Relaxed crystal structures

HoSeBr (Pmmn), relaxed in HSE06+D3:
{"group": "Pmmn", "origin": 2, "cell": {"a": 4.037, "b": 5.554, "c": 7.726}, "sites": [["Ho", "2a", 0.25, 0.25, 0.1473], ["Se", "2b", 0.25, 0.75, 0.1091], ["Br", "2b", 0.25, 0.75, 0.6072]]}
